Relaxed structures: P4/mbm Mo3B2(100) on P4/mmm FePt(001)

2 cells of Mo3B2(100) on 5 of FePt(001), with [001] along [120]; the film is strained by +1.5% and −3.0% in the plane and +0.6% along its normal. The learned potential PET-MAD placed the film on the substrate, for up to three pairs of terminations. DFT then relaxed up to 6 Å on each side of the interface, with the rest of the substrate held and the rest of the film rigid, and the same atoms of each slab alone.

The interface (16 B, 20 Fe, 24 Mo and 20 Pt atoms), relaxed in r2SCAN+rVV10:
80
Lattice="2.7272 5.4544 0 -5.4544 2.7272 0 0 0 40.32" pbc="T T F"
Pt -1.364 1.364 7.431
Pt -4.091 4.091 7.431
Pt -1.364 4.091 7.431
Pt 1.364 4.091 7.431
Pt -1.364 6.818 7.431
Fe 0 0 9.285
Fe -2.727 2.727 9.285
Fe 0 2.727 9.285
Fe -2.727 5.454 9.285
Fe 0 5.454 9.285
Pt -1.364 1.364 11.14
Pt -4.091 4.091 11.14
Pt -1.364 4.091 11.14
Pt 1.364 4.091 11.14
Pt -1.364 6.818 11.14
Fe 0 0 12.994
Fe -2.727 2.727 12.994
Fe 0 2.727 12.994
Fe -2.727 5.454 12.994
Fe 0 5.454 12.994
Pt -1.364 1.364 14.849
Pt -4.091 4.091 14.849
Pt -1.364 4.091 14.849
Pt 1.364 4.091 14.849
Pt -1.364 6.818 14.849
Fe -5.43 2.735 16.701
Fe -2.729 2.726 16.717
Fe 0 2.723 16.707
Fe -2.733 5.433 16.702
Fe -0.019 5.478 16.697
Pt 1.359 4.095 18.505
Pt -1.336 1.339 18.561
Pt -4.105 4.086 18.623
Pt -1.363 4.102 18.554
Pt -1.384 6.818 18.587
Fe -2.67 2.688 20.245
Fe 0.081 5.355 20.349
Fe -0.052 2.73 20.431
Fe -2.84 5.612 20.359
Fe 0.018 0.055 20.678
B -4.146 5.124 21.965
Mo -2.007 4.075 22.18
Mo -0.722 6.846 22.178
B -2.826 6.212 22.442
Mo -0.798 1.756 22.814
Mo 0.56 4.46 22.759
B -2.906 2.796 23.799
B -1.581 5.554 23.787
Mo -2.516 7.716 24.141
Mo -3.835 4.932 24.179
Mo -1.042 3.571 24.973
Mo 0.297 6.3 24.971
B -0.23 1.454 25.348
B 1.147 4.174 25.345
Mo -3.55 3.106 26.044
Mo -2.189 5.845 26.044
B -1.443 2.058 26.7
B -0.079 4.785 26.702
Mo 0.8 2.64 27.124
Mo 2.158 5.375 27.113
Mo -1.939 4.009 28.023
Mo -0.575 6.737 28.023
B -4.176 3.423 28.398
B -2.813 6.151 28.398
Mo -0.833 1.751 29.033
Mo 0.531 4.478 29.033
B -2.956 2.814 29.745
B -1.592 5.541 29.745
Mo -3.789 4.936 30.154
Mo -2.426 7.663 30.154
Mo -1.133 3.608 30.986
Mo 0.231 6.335 30.986
B -0.213 1.441 31.326
B 1.151 4.168 31.326
Mo -3.551 3.108 32.163
Mo -2.188 5.836 32.163
B -1.379 2.025 32.581
B -0.015 4.753 32.581
Mo 0.698 2.691 32.922
Mo 2.061 5.418 32.922

The strained slab of P4/mbm Mo3B2(100) alone (16 B and 24 Mo atoms), relaxed in r2SCAN+rVV10:
40
Lattice="2.7272 5.4544 0 -5.4544 2.7272 0 0 0 24" pbc="T T F"
Mo -1.966 3.761 6.642
Mo -0.603 6.488 6.642
B -4.077 3.112 6.963
B -2.714 5.839 6.963
Mo -0.768 1.457 7.367
Mo 0.596 4.185 7.367
B -2.916 2.532 8.226
B -1.553 5.259 8.226
Mo -3.861 4.709 8.586
Mo -2.497 7.436 8.586
Mo -1.038 3.297 9.387
Mo 0.326 6.024 9.387
B -0.198 1.173 9.817
B 1.165 3.9 9.817
Mo -3.523 2.835 10.499
Mo -2.16 5.562 10.499
B -1.421 1.784 11.147
B -0.057 4.511 11.147
Mo 0.822 2.367 11.56
Mo 2.186 5.094 11.56
Mo -1.91 3.733 12.466
Mo -0.546 6.46 12.466
B -4.147 3.147 12.841
B -2.783 5.874 12.841
Mo -0.804 1.475 13.476
Mo 0.56 4.202 13.476
B -2.927 2.538 14.188
B -1.563 5.265 14.188
Mo -3.76 4.659 14.596
Mo -2.397 7.386 14.596
Mo -1.104 3.332 15.428
Mo 0.26 6.059 15.428
B -0.184 1.165 15.768
B 1.18 3.892 15.768
Mo -3.522 2.832 16.605
Mo -2.159 5.559 16.605
B -1.35 1.749 17.024
B 0.014 4.476 17.024
Mo 0.727 2.415 17.364
Mo 2.091 5.142 17.364

The interface (16 B, 20 Fe, 24 Mo and 20 Pt atoms), relaxed in r2SCAN+rVV10:
80
Lattice="2.7272 5.4544 0 -5.4544 2.7272 0 0 0 40.32" pbc="T T F"
Pt -1.364 1.364 7.348
Pt -4.091 4.091 7.348
Pt -1.364 4.091 7.348
Pt 1.364 4.091 7.348
Pt -1.364 6.818 7.348
Fe 0 0 9.202
Fe -2.727 2.727 9.202
Fe 0 2.727 9.202
Fe -2.727 5.454 9.202
Fe 0 5.454 9.202
Pt -1.364 1.364 11.057
Pt -4.091 4.091 11.057
Pt -1.364 4.091 11.057
Pt 1.364 4.091 11.057
Pt -1.364 6.818 11.057
Fe 0 0 12.911
Fe -2.727 2.727 12.911
Fe 0 2.727 12.911
Fe -2.727 5.454 12.911
Fe 0 5.454 12.911
Pt -1.364 1.364 14.766
Pt -4.091 4.091 14.766
Pt -1.364 4.091 14.766
Pt 1.364 4.091 14.766
Pt -1.364 6.818 14.766
Fe -2.782 2.739 16.6
Fe 0.093 2.693 16.633
Fe 0.014 5.494 16.604
Fe -2.728 8.166 16.601
Fe -2.801 5.458 16.654
Pt -1.35 4.066 18.308
Pt -1.364 1.353 18.384
Pt -1.379 6.834 18.446
Pt -4.183 4.014 18.649
Pt 1.351 4.132 18.574
Fe -2.714 5.345 20.064
Fe -2.357 2.675 20.237
Fe -0.264 5.511 20.303
Fe 0.233 3.041 20.623
Fe -0.618 0.373 20.765
B -1.529 4.26 21.616
B -2.919 1.533 21.804
Mo -3.8 3.721 22.072
Mo -2.407 6.435 22.132
Mo -1.018 2.303 22.87
Mo 0.352 5.021 22.885
B -0.177 0.201 23.259
B 1.194 2.913 23.278
Mo -2.131 4.572 23.934
Mo -3.498 1.861 23.989
B -1.386 0.788 24.606
B -0.026 3.514 24.604
Mo -4.612 4.111 25.02
Mo -3.248 6.837 25.034
Mo -1.869 2.739 25.93
Mo -0.509 5.462 25.933
B -4.117 2.157 26.302
B -2.752 4.883 26.289
Mo -0.782 0.49 26.986
Mo 0.582 3.217 26.986
B -2.891 1.542 27.673
B -1.527 4.269 27.673
Mo -3.765 3.685 28.008
Mo -2.401 6.412 28.008
Mo -1.035 2.319 28.963
Mo 0.329 5.046 28.963
B -0.165 0.179 29.281
B 1.198 2.906 29.281
Mo -3.523 1.858 29.997
Mo -2.159 4.585 29.997
B -1.481 0.836 30.744
B -0.118 3.563 30.744
Mo -4.675 4.138 31.047
Mo -3.312 6.865 31.047
Mo -1.951 2.78 31.942
Mo -0.587 5.508 31.942
B -4.205 2.196 32.235
B -2.841 4.923 32.235
Mo -0.699 0.443 32.929
Mo 0.665 3.17 32.929

The strained slab of P4/mbm Mo3B2(100) alone (16 B and 24 Mo atoms), relaxed in r2SCAN+rVV10:
40
Lattice="2.7272 5.4544 0 -5.4544 2.7272 0 0 0 25.6" pbc="T T F"
B -2.636 1.514 7.216
B -1.272 4.241 7.216
Mo -3.382 3.591 7.564
Mo -2.018 6.319 7.564
Mo -0.741 2.271 8.274
Mo 0.623 4.998 8.274
B -5.329 2.86 8.627
B -3.965 5.588 8.627
Mo -3.214 1.803 9.402
Mo -1.85 4.53 9.402
B -1.08 0.736 9.988
B 0.284 3.463 9.988
Mo -4.325 4.063 10.442
Mo -2.962 6.79 10.442
Mo -1.542 2.671 11.352
Mo -0.179 5.398 11.352
B -3.813 2.102 11.705
B -2.449 4.83 11.705
Mo -0.475 0.434 12.4
Mo 0.889 3.161 12.4
B -2.584 1.486 13.086
B -1.22 4.214 13.086
Mo -3.458 3.629 13.421
Mo -2.094 6.356 13.421
Mo -0.728 2.263 14.376
Mo 0.636 4.991 14.376
B -5.313 2.85 14.694
B -3.949 5.577 14.694
Mo -3.216 1.803 15.41
Mo -1.852 4.53 15.41
B -1.174 0.781 16.157
B 0.19 3.508 16.157
Mo -4.368 4.082 16.461
Mo -3.005 6.809 16.461
Mo -1.644 2.725 17.355
Mo -0.28 5.452 17.355
B -3.898 2.14 17.648
B -2.534 4.867 17.648
Mo -0.392 0.387 18.342
Mo 0.972 3.114 18.342

The interface (16 B, 20 Fe, 24 Mo and 20 Pt atoms), relaxed in r2SCAN+rVV10:
80
Lattice="2.7272 5.4544 0 -5.4544 2.7272 0 0 0 40.32" pbc="T T F"
Pt -1.364 1.364 7.382
Pt -4.091 4.091 7.382
Pt -1.364 4.091 7.382
Pt 1.364 4.091 7.382
Pt -1.364 6.818 7.382
Fe 0 0 9.236
Fe -2.727 2.727 9.236
Fe 0 2.727 9.236
Fe -2.727 5.454 9.236
Fe 0 5.454 9.236
Pt -1.364 1.364 11.091
Pt -4.091 4.091 11.091
Pt -1.364 4.091 11.091
Pt 1.364 4.091 11.091
Pt -1.364 6.818 11.091
Fe 0 0 12.945
Fe -2.727 2.727 12.945
Fe 0 2.727 12.945
Fe -2.727 5.454 12.945
Fe 0 5.454 12.945
Pt -1.364 1.364 14.8
Pt -4.091 4.091 14.8
Pt -1.364 4.091 14.8
Pt 1.364 4.091 14.8
Pt -1.364 6.818 14.8
Fe -5.431 2.747 16.623
Fe -2.74 2.713 16.626
Fe -0.063 2.768 16.627
Fe -2.607 5.426 16.663
Fe -0.064 5.458 16.704
Pt 1.441 4.052 18.34
Pt -4.128 4.104 18.366
Pt -1.373 1.398 18.452
Pt -1.497 4.015 18.665
Pt -1.329 6.893 18.67
Fe 0.099 5.205 20
Fe -0.345 0.23 20.405
Fe 0.518 2.759 20.382
Fe -3.608 3.572 20.832
Fe -2.512 6.131 20.761
Mo -2.671 1.413 21.565
Mo -1.323 4.046 21.613
B -2.039 7.794 22.247
B -3.447 5.072 22.326
Mo -0.256 1.778 22.716
Mo 1.136 4.505 22.674
Mo -1.554 5.866 23.538
Mo -2.936 3.143 23.59
B -0.699 3.724 23.929
B 0.661 6.443 23.913
Mo -4.038 5.395 24.602
Mo -2.676 8.112 24.594
B -1.925 4.343 25.301
B -0.565 7.062 25.302
Mo -1.056 2.194 25.661
Mo 0.31 4.926 25.657
Mo -3.792 3.561 26.593
Mo -2.427 6.291 26.582
B 0.795 2.974 26.945
B 2.162 5.702 26.943
Mo -1.32 4.033 27.636
Mo 0.044 6.76 27.636
B -3.425 5.084 28.32
B -2.061 7.812 28.32
Mo -0.235 1.785 28.655
Mo 1.129 4.512 28.655
Mo -2.899 3.118 29.582
Mo -1.536 5.846 29.582
B -0.674 3.708 30.048
B 0.689 6.435 30.048
Mo -4.025 5.381 30.607
Mo -2.661 8.108 30.607
B -1.927 4.334 31.357
B -0.563 7.061 31.357
Mo -1.058 2.198 31.781
Mo 0.306 4.925 31.781
Mo -3.844 3.584 32.473
Mo -2.48 6.311 32.473
B 0.861 2.94 32.77
B 2.225 5.667 32.77

The strained slab of P4/mbm Mo3B2(100) alone (16 B and 24 Mo atoms), relaxed in r2SCAN+rVV10:
40
Lattice="2.7272 5.4544 0 -5.4544 2.7272 0 0 0 25.6" pbc="T T F"
Mo -2.07 1.448 7.221
Mo -0.706 4.175 7.221
B -4.046 2.435 7.958
B -2.683 5.162 7.958
Mo 0.472 1.881 8.255
Mo 1.835 4.608 8.255
Mo -2.227 3.23 9.124
Mo -0.863 5.957 9.124
B -1.346 1.085 9.461
B 0.018 3.812 9.461
Mo -4.706 2.765 10.176
Mo -3.342 5.492 10.176
B -2.601 1.713 10.883
B -1.237 4.44 10.883
Mo -0.375 2.304 11.213
Mo 0.988 5.032 11.213
Mo -3.092 3.662 12.162
Mo -1.728 6.39 12.162
B 0.126 0.349 12.518
B 1.49 3.076 12.518
Mo -1.981 1.403 13.207
Mo -0.617 4.13 13.207
B -4.086 2.454 13.891
B -2.723 5.182 13.891
Mo 0.468 1.882 14.226
Mo 1.831 4.61 14.226
Mo -2.197 3.216 15.153
Mo -0.833 5.943 15.153
B -1.335 1.078 15.619
B 0.028 3.805 15.619
Mo -4.686 2.751 16.178
Mo -3.323 5.478 16.178
B -2.588 1.704 16.928
B -1.224 4.431 16.928
Mo -0.355 2.295 17.352
Mo 1.008 5.022 17.352
Mo -3.141 3.682 18.044
Mo -1.778 6.409 18.044
B -5.254 3.037 18.341
B -3.89 5.764 18.341
